Relaxed structures: Ca3Ta on amorphous HfSiO4

The learned potential PET-MAD made the oxide and the electrode by melting and quenching. DFT then relaxed the atoms toward forces of 0.1 eV/Å.

A periodic stack of oxide and electrode (Ca25Hf19O76Si19Ta8), relaxed in r2SCAN:
147
Lattice="10.5 0 0 0 10.5 0 0 0 25.7634" pbc="T T T"
O 7.467 6.732 0.3
O 0.86 0.253 0.402
Si 9.974 1.13 0.534
O 6.744 2.06 0.542
O 2.07 8.597 0.731
O 6.137 8.973 0.972
Hf 0.063 8.006 1.177
O 3.733 6.421 1.364
Si 7.244 7.881 1.405
Hf 5.982 0.427 1.548
O 5.714 4.732 1.632
O 0.02 6.148 1.676
O 8.67 8.658 1.696
O 4.029 0.371 1.817
O 9.459 1.138 2.062
O 3.261 3.805 2.097
Hf 6.948 3.377 2.184
O 8.752 4.213 2.187
Si 4.196 5.13 2.151
Hf 2.121 10.133 2.206
Si 9.893 5.154 2.774
O 0.321 9.27 2.798
O 5.557 2.084 2.9
O 7.001 7.162 2.86
Hf 3.437 2.074 2.996
O 7.095 0.089 3.172
Hf 9.053 10.134 3.386
O 3.026 8.738 3.482
O 0.556 4.505 3.696
O 4.317 5.496 3.749
O 1.97 0.759 4.02
O 9.262 6.148 4.001
Si 7.913 7.106 4.197
O 6.96 3.72 4.423
O 8.397 8.547 4.717
Si 2.743 8.225 4.942
Ca 6.283 1.442 4.977
O 9.234 0.605 5.181
O 3.959 1.602 5.212
O 1.389 7.343 5.174
Si 3.979 5.611 5.293
O 7.019 6.334 5.304
Hf 0.675 5.499 5.399
Si 2.649 0.647 5.494
Si 6.74 4.769 5.625
O 3.898 7.221 5.668
O 2.599 4.856 5.754
O 2.857 9.562 5.959
O 5.142 4.783 6.125
O 10.193 3.698 6.387
Hf 10.209 1.631 6.504
O 1.756 1.433 6.611
O 7.662 4.424 6.937
Ca 8.091 9.512 6.877
O 9.905 6.066 6.994
Ca 3.407 3.116 7.199
Si 9.241 4.624 7.418
Ca 4.271 8.399 7.808
Ca 0.316 7.699 8.447
O 9.243 4.177 8.936
Ca 7.385 2.773 8.956
Ca 2.382 0.282 10.163
Ca 0.292 4.21 10.622
Ta 2.639 7.291 10.677
Ca 3.918 4.081 10.948
Ca 5.795 7.819 11.322
Ca 9.316 0.433 11.387
Ca 10.21 7.653 12.17
Ca 7.106 4.507 12.839
Ta 2.484 6.28 12.82
Ta 2.533 9.159 12.941
Ca 5.13 0.7 13.094
Ta 1.446 1.333 13.398
Ca 0.209 4.557 14.696
Ta 0.193 9.854 14.738
Ca 8.458 1.603 14.83
Ta 1.562 7.625 14.892
Ca 3.605 3.502 15
Ca 4.678 7.464 15.045
Ca 8.331 7.72 15.112
Ta 2.752 10.225 15.436
Ta 0.947 1.634 15.969
O 7.242 6.85 16.865
Ca 6.768 4.476 17.049
Ca 5.574 0.14 17.233
Ca 9.671 10.17 18.037
Si 7.187 7.462 18.344
Ca 2.342 8.211 18.343
Ca 2.938 2.577 18.426
O 7.344 9.119 18.485
Ca 10.218 3.611 18.997
O 5.795 7.016 19.021
O 8.452 6.813 19.199
O 4.878 9.983 19.41
O 6.368 4.129 19.528
O 0.131 8.416 19.46
O 2.829 6.274 19.618
Hf 4.795 5.466 19.673
O 6.598 1.456 19.918
Si 9.775 7.158 20.034
O 0.216 5.825 20.08
O 1.865 3.846 20.251
Hf 6.844 10.008 20.262
O 3.255 1.459 20.442
O 8.587 3.03 20.438
O 2.413 9.507 20.36
Si 6.945 2.948 20.5
Si 3.755 10.405 20.504
Si 1.791 5.447 20.552
O 8.937 10.363 20.56
Hf 0.547 9.568 21.273
O 6.877 8.422 21.417
O 4.568 5.138 21.542
Hf 9.481 1.58 21.61
O 9.406 7.66 21.578
Hf 1.857 2.207 21.746
O 4.603 10.193 21.92
O 6.479 2.943 22.053
O 1.935 5.76 22.122
Si 7.948 7.795 22.42
O 1.305 8.391 22.683
O 10.292 2.803 23.026
O 7.639 6.327 22.953
O 2.453 0.545 23.115
O 2.796 3.257 23.114
O 7.889 0.956 23.208
O 10.191 10.328 23.173
Hf 3.835 4.844 23.33
Si 4.011 0.086 23.415
O 8.089 8.819 23.675
Hf 1.029 6.624 23.772
Si 8.751 10.269 23.924
Hf 6.538 2.389 23.982
O 5.041 1.074 24.137
O 5.454 4.065 24.344
O 5.084 6.613 24.285
Si 9.761 3.61 24.371
O 8.096 3.806 24.406
O 10.366 5.084 24.424
O 3.692 9.348 24.438
Hf 1.538 9.455 24.464
Hf 6.804 5.644 24.574
O 2.619 5.8 24.68
O 10.478 8.047 24.966
Hf 3.578 7.432 25.416
O 8.88 0.185 25.474
O 10.087 2.597 25.626

A periodic stack of oxide and electrode (Ca25Hf19O76Si19Ta8), relaxed in r2SCAN:
147
Lattice="10.5 0 0 0 10.5 0 0 0 25.5258" pbc="T T T"
O 4.08 5.143 0.043
O 2.638 10.291 0.048
O 9.062 0.779 0.061
O 2.076 7.397 0.06
O 5.302 0.55 0.172
O 3.64 2.523 0.411
Si 3.004 4.065 0.576
O 7.642 8.335 0.948
Hf 1.375 9.132 0.969
Hf 5.94 9.192 1.019
O 10.192 2.864 1.17
Si 9.836 1.328 1.39
O 9.119 4.926 1.493
Hf 8.892 6.92 1.596
Hf 5.098 1.911 1.737
O 0.63 0.449 1.814
O 5.965 3.66 1.966
O 3.046 4.172 2.206
O 6.493 0.39 2.309
O 10.248 8.344 2.424
O 7.101 6.205 2.562
O 5.125 8.322 2.683
O 8.852 1.417 2.756
O 2.671 9.378 2.907
Si 6.576 4.735 3.017
O 3.92 1.403 3.192
Hf 9.71 3.875 3.167
Si 7.623 0.557 3.464
O 1.208 2.638 3.51
Si 2.095 4.034 3.478
O 0.927 5.133 3.517
Hf 1.934 0.716 3.689
Si 3.921 8.695 3.724
O 7.74 3.908 3.78
O 8.255 9.565 3.782
Si 9.841 8.985 3.91
O 5.437 5.176 4.152
Ca 6.749 7.587 4.384
O 0.353 10.124 4.408
O 3.378 7.395 4.554
O 6.897 1.221 4.734
O 3.033 3.99 4.795
O 4.68 9.629 4.808
O 9.565 7.751 4.908
O 9.909 3.774 5.313
Si 4.513 4.478 5.309
Hf 10.089 5.85 5.304
O 2.672 1.13 5.483
Hf 4.773 1.079 5.453
O 5.242 3.147 5.836
Ca 7.723 3.173 5.932
Si 2.967 6.818 6.043
O 1.486 6.131 6.053
O 4.118 5.654 6.367
Ca 1.206 2.658 6.536
O 2.907 7.873 7.237
O 5.114 0.601 7.252
Ca 0.961 7.101 8.318
Ca 3.813 9.57 8.295
Ca 7.675 7.325 8.716
Ca 9.711 0.262 8.871
Ca 5.9 1.643 9.058
Si 2.168 1.303 9.352
Ca 8.858 4.221 9.497
Ca 3.117 4.291 9.561
Ta 0.705 2.777 10.854
Ta 10.248 8.186 11.185
Ta 0.626 5.526 11.483
Ta 0.736 0.112 11.609
Ca 5.97 4.895 11.633
Ca 6.821 9.259 11.573
Ta 8.941 1.602 11.753
Ta 8.618 6.511 12.048
Ca 3.604 1.346 12.107
Ca 2.928 7.909 12.068
Ta 9.261 4.078 12.899
Ta 0.506 2.049 13.46
Ca 2.832 4.389 13.973
Ca 9.1 9.864 14.117
Ca 6.71 2.324 14.151
Ca 0.24 6.858 14.373
Ca 6.918 6.052 15.035
Ca 5.291 9.496 15.231
Ca 9.722 3.171 16.274
Ca 1.499 10.288 16.268
Ca 8.825 8.012 17.712
O 0.755 1.137 18.225
Ca 4.449 7.372 18.153
O 0.39 9.062 18.223
O 0.218 3.759 18.588
O 8.223 4.46 18.799
O 10.111 6.416 18.938
O 2.673 2.788 19.041
Ca 6.952 0.795 19.106
O 5.425 2.804 19.128
Si 1.086 2.477 19.15
Si 0.185 10.373 19.206
Si 9.685 4.886 19.311
Hf 6.3 4.648 19.425
O 9.14 0.176 19.639
Si 4.026 2.342 19.842
O 4.683 5.835 19.894
Hf 0.707 7.831 20.037
O 4.033 0.725 20.063
O 2.893 8.124 20.083
O 1.293 10 20.387
O 0.549 1.944 20.565
O 9.812 4.742 20.92
O 1.565 6.057 20.974
O 3.994 3.111 21.249
O 7.096 0.16 21.282
O 6.853 4.636 21.299
Hf 3.541 6.614 21.324
Hf 3.316 9.847 21.289
Hf 8.973 9.363 21.365
O 7.596 7.878 21.547
O 4.874 8.327 21.713
Si 0.622 5.011 21.841
O 1.47 3.696 22.013
O 10.473 8.092 22.041
Hf 0.996 1.809 22.501
Si 6.314 8.02 22.506
O 2.325 0.245 22.759
Si 6.52 0.279 22.781
O 9.773 0.347 22.796
O 4.901 0.478 22.802
Si 3.824 3.572 22.786
O 3.637 5.198 22.832
O 2.613 7.612 23.028
Hf 6.65 4.726 23.219
O 0.223 5.553 23.303
O 5.935 6.654 23.345
O 2.807 2.543 23.549
O 5.264 3.338 23.525
O 6.699 9.288 23.491
O 7.464 1.333 23.621
O 10.086 2.51 23.894
Hf 0.633 7.533 23.927
Si 9.051 1.214 24.006
O 8.204 4.421 24.273
Hf 3.704 0.926 24.467
Hf 3.728 6.824 24.605
O 0.176 9.117 24.98
Hf 10.021 4.462 25.208
O 4.797 8.235 25.31
O 9.916 6.581 25.396
O 1.563 4.325 25.475

A periodic stack of oxide and electrode (Ca25Hf19O76Si19Ta8), relaxed in r2SCAN:
147
Lattice="10.5 0 0 0 10.5 0 0 0 25.5268" pbc="T T T"
Hf 1.168 2.736 0.012
O 5.741 9.981 0.134
O 3.245 5.799 0.279
O 9.865 2.425 0.551
Si 1.969 9.099 0.662
Hf 10.142 6.431 0.774
O 1.196 7.75 1.033
O 5.452 7.429 1.135
O 8.207 9.904 1.058
Si 5.123 9.024 1.274
O 3.504 9.153 1.262
O 1.164 10.321 1.451
O 2.356 2.711 1.622
Hf 4.325 6.009 1.801
O 8.755 7.275 1.774
O 7.535 3.113 1.953
O 4.78 3.87 2.107
O 0.366 5.029 2.061
Si 3.583 2.713 2.598
O 4.423 1.365 2.74
Hf 8.108 8.872 2.708
O 5.948 9.378 2.656
Si 6.299 3.754 2.784
Si 0.588 10.426 2.986
O 10.363 1.348 3.239
O 6.456 5.355 3.155
O 3.213 6.607 3.303
O 9.989 9.289 3.423
Hf 8.598 2.067 3.625
Si 0.021 5.113 3.608
O 7.653 0.356 3.792
O 8.923 4.962 3.857
Hf 5.598 0.475 4.047
O 1.836 10.282 4.02
O 6.347 2.799 4.092
O 3.224 3.314 4.061
O 0.632 6.521 4.235
Si 7.594 5.831 4.327
O 7.885 7.41 4.36
O 0.68 3.916 4.494
Si 2.253 6.678 4.596
O 4.331 9.606 4.685
Si 2.17 3.852 5.168
Si 2.808 9.65 5.151
O 2.252 8.099 5.388
O 8.587 2.478 5.516
O 2.581 5.394 5.542
Ca 9.987 8.291 5.58
O 7.123 5.136 5.717
O 5.662 1.146 6.051
Hf 6.702 3.118 6.329
O 2.083 2.846 6.413
O 2.722 0.004 6.522
Hf 3.776 1.797 7.021
Ca 10.261 2.276 7.062
O 4.907 3.433 7.128
Ca 6.648 10.237 7.572
Ca 7.951 6.021 7.718
Ca 2.093 9.754 8.576
Ca 0.978 5.746 9.341
Ca 5.105 3.803 9.45
Ca 4.847 7.415 9.421
Ca 9.207 9.313 9.665
Ca 8.475 2.571 10.427
Ca 5.085 0.316 11.038
Ca 1.863 2.426 10.966
Ca 8.214 6.163 11.467
Ta 3.23 5.489 11.773
Ca 1.474 8.254 12.143
Ta 5.056 7.463 12.492
Ta 5.554 4.893 13.018
Ta 1.024 4.948 13.125
Ca 7.839 9.266 13.364
Ta 3.209 3.583 13.938
Ca 0.147 1.755 14.177
Ta 3.113 6.372 14.358
Ca 6.495 2.128 14.497
Ca 3.796 10.032 14.557
Ta 5.66 7.257 14.898
Ca 8.295 5.456 15.035
Ta 5.106 4.764 15.579
Ca 0.425 8.207 15.73
Ca 1.152 4.732 16.365
Ca 7.152 9.734 16.928
Ca 3.57 2.674 17.573
Ca 3.788 6.65 17.883
O 2.518 4.662 18.17
Ca 7.024 3.447 18.674
Si 0.712 7.04 18.688
O 3.44 0.517 19.032
O 6.197 10.09 19.224
O 10.479 5.575 19.264
O 1.832 2.538 19.41
O 10.166 8.07 19.567
O 4.173 8.454 19.599
O 0.922 10.455 19.57
Si 4.567 9.997 19.7
O 8.795 10.242 19.663
O 2.01 6.834 19.797
Si 2.089 1.032 19.883
Hf 1.838 4.611 19.982
O 7.18 5.141 20.16
Si 10.215 9.591 20.217
O 5.357 2.9 20.319
Si 7.43 9.647 20.285
Hf 8.833 6.273 20.517
O 3.708 5.253 20.595
O 7.599 8.051 20.57
O 7.815 2.264 21.127
O 4.587 0.096 21.202
Hf 3.493 7.32 21.237
O 9.465 4.441 21.408
Hf 5.523 4.751 21.355
O 2.3 1.139 21.53
Hf 5.959 1.653 21.73
O 10.371 2.012 21.705
O 5.384 6.816 21.658
O 10.244 9.439 21.812
O 7.014 10.123 21.766
Si 9.056 2.934 21.867
O 10.335 6.69 21.902
O 2.412 8.984 21.853
O 1.865 3.748 22.055
Si 1.354 2.233 22.351
O 7.84 6.349 22.613
Hf 6.69 8.141 22.616
O 2.36 6.668 22.848
Hf 0.807 8.12 22.925
Hf 3.516 10.194 23.077
O 4.817 8.789 23.169
O 4.693 4.804 23.269
O 4.721 1.366 23.444
O 8.807 3.332 23.435
Hf 9.428 5.442 23.421
Si 4.961 3.126 23.847
O 1.379 1.654 23.852
Hf 2.791 5.068 24.02
O 7.583 8.894 24.199
O 10.283 7.107 24.375
O 2.064 9.345 24.539
O 3.419 3.211 24.558
O 0.899 4.509 24.627
O 7.646 1.101 24.665
O 6.092 3.344 25.006
Si 7.346 10.127 25.227
Hf 8.063 2.984 25.326
O 8.797 5.081 25.327

A periodic stack of oxide and electrode (Ca25Hf19O76Si19Ta8), relaxed in r2SCAN:
147
Lattice="10.5 0 0 0 10.5 0 0 0 25.7638" pbc="T T T"
O 2.878 9.911 0.082
O 8.877 1.994 0.212
Si 10.487 1.967 0.298
O 9.222 6.601 0.321
O 0.401 0.425 0.583
O 6.304 2.231 0.949
O 1.954 5.56 1.012
Hf 0.464 6.926 1.08
O 6.678 7.464 1.089
O 8.062 4.21 1.246
O 3.493 2.084 1.268
Si 7.807 2.635 1.266
O 9.434 8.937 1.399
O 0.498 2.833 1.588
Si 2.941 9.424 1.591
Hf 2.565 3.704 1.81
O 1.377 8.777 1.828
Si 0.125 9.92 1.801
O 4.081 8.347 1.85
Hf 8.13 6.023 2.017
O 2.948 0.077 2.716
O 8.238 1.898 2.745
O 3.984 4.701 2.756
O 10.088 6.203 2.76
O 6.776 10.103 2.776
Hf 5.723 8.36 3.006
O 0.102 0.259 3.192
O 7.632 7.573 3.491
Hf 10.481 2.422 3.636
O 7.31 4.991 3.614
Si 7.319 0.821 3.674
O 1.748 3.35 3.715
Si 3.885 5.61 4.077
O 2.433 6.431 4.137
O 4.969 6.825 4.198
Si 3.396 0.004 4.269
O 4.667 9.498 4.39
O 6.243 1.527 4.605
O 9.993 8.29 4.563
O 9.358 3.694 4.655
O 8.458 0.274 4.805
Si 8.51 7.68 4.832
O 3.559 1.457 4.937
Hf 0.64 6.19 4.898
Si 8.073 4.691 4.965
O 2.211 9.706 5.079
O 8.899 6.16 5.348
Hf 0.28 10.085 5.265
O 0.592 1.662 5.42
O 3.871 4.672 5.427
Hf 2.475 3.141 5.801
Ca 3.547 8.002 5.904
O 7.675 8.545 5.929
O 1.014 4.687 6.136
O 7.442 4.194 6.329
Si 8.116 10.079 6.312
Hf 5.259 1.273 6.367
O 9.618 10.102 6.902
Ca 9.659 3.091 6.996
O 7.01 0.369 7.143
O 3.967 2.62 7.115
Ca 5.422 4.474 7.33
Ca 1.113 5.937 8.238
Ca 3.36 1.767 9.214
Ca 7.038 0.948 9.454
Ca 4.715 8.407 9.481
Ca 0.106 2.224 10.688
Ca 7.664 4.638 10.673
Ca 3.004 4.958 11.142
Ta 5.195 2.649 11.955
Ca 8.924 8.013 12.192
Ca 2.005 9.014 12.263
Ta 4.853 10.47 12.639
Ta 2.785 1.783 12.721
Ca 5.425 7.063 12.657
Ca 8.025 1.076 12.878
Ca 0.389 4.38 13.924
Ta 4.138 4.104 14.043
Ta 0.746 0.939 14.186
Ta 5.315 1.72 14.479
Ca 7.11 4.718 14.962
Ta 3.162 0.027 15.097
Ta 2.531 2.604 15.405
Ca 3.126 6.978 15.37
Ca 6.264 9.204 15.552
Ca 10.369 8.694 15.921
Ca 8.741 1.668 16.176
Ca 4.975 1.902 17.432
Ca 0.901 1.882 18.227
Ca 3.096 4.634 18.419
O 9.895 8.443 18.37
Si 9.406 10.108 18.407
Ca 3.266 9.085 19.057
O 7.931 9.819 19.107
Ca 8.382 4.723 19.166
O 6.444 1.439 19.359
O 4.479 3.073 19.476
O 10.374 0.253 19.643
Si 10.372 7.769 19.799
O 10.045 6.189 19.869
O 1.743 3.209 20.021
Si 6.894 0.019 20.068
O 1.373 8.338 20.059
O 5.557 9.521 20.102
Si 5.818 2.642 20.299
O 2.445 5.726 20.437
O 2.514 0.253 20.748
O 6.887 3.735 20.752
Hf 0.624 4.665 20.936
Hf 3.124 2.105 20.967
O 4.252 7.543 21.096
O 9.63 8.485 21.12
Hf 0.697 9.985 21.316
Si 5.525 8.521 21.423
Si 3.57 6.094 21.522
O 7.354 0.326 21.581
O 5.115 1.905 21.593
O 6.912 7.787 21.622
O 4.654 4.941 21.689
O 0.051 3.54 22.427
O 0.205 6.527 22.572
O 5.1 9.541 22.634
O 0.335 0.887 22.665
O 8.029 5.416 22.684
Hf 8.601 7.306 22.653
O 2.438 2.458 22.771
Hf 6.344 4.465 22.763
O 1.854 8.817 22.93
O 2.816 6.357 23.009
Si 0.846 2.346 23.144
Hf 6.32 0.758 23.257
Si 1.407 7.265 23.323
O 6.279 2.743 23.865
O 9.4 8.531 24.017
O 5.398 5.595 24.139
Hf 3.542 9.494 24.062
O 4.496 0.791 24.317
O 7.072 7.423 24.42
O 4.472 7.921 24.737
O 7.228 10.302 24.708
O 0.727 2.504 24.76
O 1.526 7.211 24.948
Hf 3.385 5.926 25.189
Si 5.753 6.855 25.316
O 3.588 4.02 25.473
Hf 8.164 8.733 25.486
Hf 4.725 2.379 25.563

A periodic stack of oxide and electrode (Ca25Hf19O76Si19Ta8), relaxed in r2SCAN:
147
Lattice="10.5 0 0 0 10.5 0 0 0 26.2567" pbc="T T T"
Hf 8.594 5.663 0.183
O 4.735 7.829 0.384
O 9.836 1.865 0.736
Si 5.93 3.137 1.07
O 4.488 3.991 1.184
O 7.145 4.224 1.156
O 9.384 9.516 1.397
Si 2.12 9.345 1.529
O 6.284 9.601 1.469
Hf 1.052 6.141 1.587
O 1.411 0.267 1.688
O 7.941 6.832 1.845
Si 5.011 8.672 1.818
O 9.815 5.042 1.935
O 3.359 6.087 1.892
O 1.841 4.124 2.174
O 5.992 2.057 2.27
Si 3.401 4.51 2.326
O 1.177 8.197 2.257
O 3.574 9.266 2.251
Hf 10.149 0.853 2.376
Hf 7.81 8.722 2.399
Hf 8.058 4.987 3.116
O 5.667 7.938 3.155
O 8.098 0.561 3.269
Si 6.961 1.726 3.533
O 0.936 6.242 3.635
O 0.308 2.17 3.792
O 3.9 4.08 3.79
Hf 0.356 4.241 3.756
O 7.609 3.14 3.938
Hf 0.188 8.077 4.186
O 8.678 8.39 4.219
O 0.369 10.09 4.185
O 6.664 5.659 4.424
O 6.095 1.156 4.812
O 9.34 5.049 4.855
Hf 5.434 6.998 5.025
Si 3.315 4.572 5.259
O 1.719 4.329 5.408
O 3.726 6.133 5.386
Hf 0.987 1.04 5.464
O 2.877 1.455 5.556
Ca 7.742 10.05 5.691
Ca 7.593 4.23 6.096
O 0.789 7.751 6.055
O 5.801 8.696 6.146
Hf 4.704 1.742 6.16
O 4.203 3.73 6.327
O 3.185 8.835 6.488
Ca 0.409 5.571 6.932
O 0.957 10.197 6.983
Si 1.647 8.671 7.226
Si 4.605 9.134 7.217
O 4.841 0.24 7.449
Ca 4.681 4.469 8.404
O 4.789 8.445 8.66
Ca 6.838 7.429 8.858
Ca 0.019 0.269 9.072
Ca 5.783 0.663 9.58
Ca 8.187 3.442 9.871
Ca 2.914 7.777 9.928
Ca 1.536 3.847 10.677
Ta 8.513 9.969 11.531
Ca 9.542 6.791 11.713
Ta 9.717 1.758 12.119
Ca 5.068 4.482 12.291
Ca 5.808 8.533 12.476
Ca 3.34 0.806 12.77
Ta 0.326 9.78 12.759
Ta 7.09 1.222 12.915
Ca 2.376 7.122 13.797
Ta 8.444 8.905 14.098
Ca 8.135 3.948 14.288
Ta 9.386 0.84 14.565
Ca 1.343 3.386 14.678
Ta 6.681 0.242 15.405
Ca 6.054 7.29 15.95
Ca 1.541 10.136 16.04
Ca 9.778 6.601 16.186
Ta 8.484 9.655 16.672
Ca 5.156 3.618 16.852
Ca 8.734 2.047 17.691
O 9.394 6.681 18.415
Ca 2.671 6.929 18.407
Ca 1.776 2.894 18.563
Ca 5.682 9.928 18.75
Hf 7.629 5.41 18.814
O 6.019 4.25 19.097
O 8.885 3.879 19.225
O 0.891 8.399 19.323
Si 10.095 7.458 19.632
O 2.028 0.816 19.858
O 9.828 1.644 19.985
Hf 0.281 10.329 19.973
O 3.562 2.852 20.09
Hf 4.457 4.711 20.24
O 7.392 6.613 20.336
O 2.461 5.522 20.373
O 9.101 8.568 20.389
Si 9.549 3.151 20.52
Si 3.217 1.429 20.81
O 0.534 3.812 20.793
O 10.465 6.361 20.754
O 4.502 0.417 20.856
O 6.53 9.073 20.869
Si 7.702 7.979 21.099
Si 1.1 5.313 21.224
O 8.584 3.29 21.796
O 5.219 5.473 21.932
O 0.495 10.13 21.93
O 7.155 1.101 22.104
O 2.685 1.631 22.322
Hf 5.763 10.307 22.294
O 7.951 7.793 22.685
Si 7.59 2.498 22.822
O 1.208 5.533 22.816
O 3.573 3.903 22.989
O 6.251 3.361 23.11
Si 5.093 4.509 23.224
Si 1.048 9.822 23.401
O 2.661 9.72 23.547
Si 2.643 2.692 23.557
O 1.119 2.941 23.943
O 0.509 8.331 23.921
O 5.836 8.656 23.905
O 5.059 0.603 23.967
O 8.418 2.147 24.147
Si 7.351 8 24.195
Hf 1.244 6.51 24.488
O 3.184 7.137 24.546
O 0.318 0.214 24.606
O 5.107 5.087 24.735
Hf 3.918 9.082 24.94
O 3.351 2.264 24.955
O 8.334 9.066 24.955
Hf 10.069 2.495 25.115
O 7.461 6.661 25.085
Si 4.627 1.359 25.339
O 9.683 4.411 25.387
Hf 10.1 9.132 25.765
O 5.796 2.291 25.962
O 2.027 5.45 26.032
Hf 3.983 5.993 26.067
O 10.317 7.035 26.095
O 4.147 0.103 26.22
O 2.056 8.868 26.221

A periodic stack of oxide and electrode (Ca25Hf19O76Si19Ta8), relaxed in r2SCAN:
147
Lattice="10.5 0 0 0 10.5 0 0 0 25.3111" pbc="T T T"
O 6.858 5.317 0.139
O 4.956 3.588 0.18
Si 3.393 4.05 0.156
Si 6.056 6.741 0.213
Si 2.564 9.884 0.208
Si 6.573 3.729 0.345
O 2.909 8.306 0.283
O 7.016 7.935 0.631
O 10.341 6.527 0.713
O 6.416 0.274 0.808
O 3.649 0.339 0.944
Si 10.032 10.397 0.88
Si 3.25 6.877 1.016
O 1.196 10.149 1.136
O 4.84 6.741 1.324
O 2.824 3.616 1.606
O 9.241 9.229 1.603
O 7.346 3.25 1.663
O 10.483 3.92 1.708
Si 5.062 0.418 1.771
O 9.985 1.231 1.819
Hf 7.34 9.152 2.195
O 2.267 6.613 2.28
Hf 0.26 5.678 2.486
Hf 9.032 2.961 2.63
O 5.201 9.504 2.586
O 5.101 1.605 2.807
Hf 1.204 0.809 3.1
Si 2.887 3.663 3.203
O 7.739 0.244 3.436
O 2.607 2.114 3.708
O 9.15 4.816 3.674
O 6.966 7.938 3.713
O 1.769 4.66 3.84
O 4.334 3.941 3.88
O 10.48 2.007 4.184
O 0.446 7.024 4.269
O 7.97 2.637 4.44
O 4.681 6.617 4.355
Hf 4.698 8.719 4.421
O 1.18 9.976 4.379
Hf 2.607 6.824 4.469
Si 7.659 1.055 4.807
Hf 4.601 1.899 4.8
O 3.813 0.03 5.228
Si 7.225 7.553 5.274
Hf 8.438 4.412 5.546
O 7.022 5.942 5.51
O 6.262 0.931 5.595
Hf 5.013 4.991 5.559
O 8.74 7.994 5.607
Si 10.185 7.25 5.72
O 8.875 0.65 5.836
Si 10.134 1.67 5.771
O 3.189 8.188 5.919
O 3.098 5.625 6.142
O 6.085 8.37 6.084
O 3.879 3.031 6.281
Ca 1.616 4.001 6.291
O 9.887 5.759 6.309
Hf 2.106 9.805 6.29
O 9.813 3.113 6.446
O 0.945 1.12 6.538
O 0.615 8.211 6.666
Ca 5.828 10.119 7.528
Ca 3.404 6.961 8.012
Ca 4.597 2.938 8.437
Ca 0.872 1.421 8.8
Ca 0.069 8.149 8.956
Ta 3.16 9.976 9.861
Ca 8.356 0.576 10.646
Ca 5.827 8.264 10.8
Ca 0.77 4.454 10.989
Ta 5.226 0.936 11.113
Ta 2.796 1.827 11.246
Ta 2.229 7.652 11.45
Ca 4.666 4.884 11.509
Ta 1.028 10.052 11.534
Ca 9.371 7.331 12.72
Ta 3.481 10.183 12.78
Ca 7.972 3.299 13.06
Ta 4.074 7.689 13.373
Ta 1.62 8.528 13.938
Ca 6.803 10.018 14.029
Ca 4.572 2.431 14.249
Ca 2.265 5.391 14.326
Ca 0.742 1.302 14.359
Ca 6.101 6.043 15.432
Ca 9.788 4.719 16.035
Ca 3.742 9.574 16.209
Ca 9.269 8.396 16.559
Ca 7.803 1.985 17.359
Ca 2.946 3.233 17.549
Si 7.742 5.679 18.008
O 8.747 4.263 18.2
Ca 1.935 6.88 18.173
O 8.893 6.924 18.572
O 9.684 1.731 18.87
Ca 1.157 0.047 19.254
O 1.707 2.295 19.278
O 6.636 5.652 19.283
Hf 10.339 3.788 19.411
Ca 5.777 8.73 19.483
O 3.694 3.896 19.816
O 7.561 0.66 19.93
Si 9.534 6.882 20.094
O 5.969 2.69 20.171
O 0.565 7.511 20.169
Si 9.037 1.282 20.283
Si 2.596 2.923 20.492
Hf 5.519 4.635 20.534
O 9.635 5.344 20.56
Si 6.332 1.293 20.832
O 5.241 0.093 20.896
O 8.997 2.735 21.039
O 8.576 7.89 20.973
O 9.925 0.213 21.078
O 1.399 3.837 21.171
O 3.136 1.83 21.562
O 1.78 9.826 21.573
O 4.392 5.853 21.758
O 6.171 7.798 21.767
Hf 1.712 7.721 21.862
O 6.804 4.571 22.075
Hf 3.647 10.484 22.22
O 7.005 1.606 22.311
Si 7.712 8.057 22.35
O 3.652 8.254 22.51
Si 4.875 7.148 22.566
Hf 8.148 3.46 22.75
Hf 0.293 0.042 22.935
O 1.224 6.032 22.966
O 7.676 9.536 23.008
O 0.219 2.032 23.093
Hf 1.039 3.826 23.132
O 0.236 8.379 23.157
O 8.242 6.996 23.424
O 9.669 4.558 23.634
O 5.004 0.176 23.677
O 2.207 10.392 24.02
Hf 6.824 0.496 24.064
Hf 10.062 6.6 24.098
O 5.336 6.97 24.086
O 2.571 3.364 24.274
O 7.234 2.739 24.486
O 9.626 0.107 24.663
O 3.037 5.636 25.284
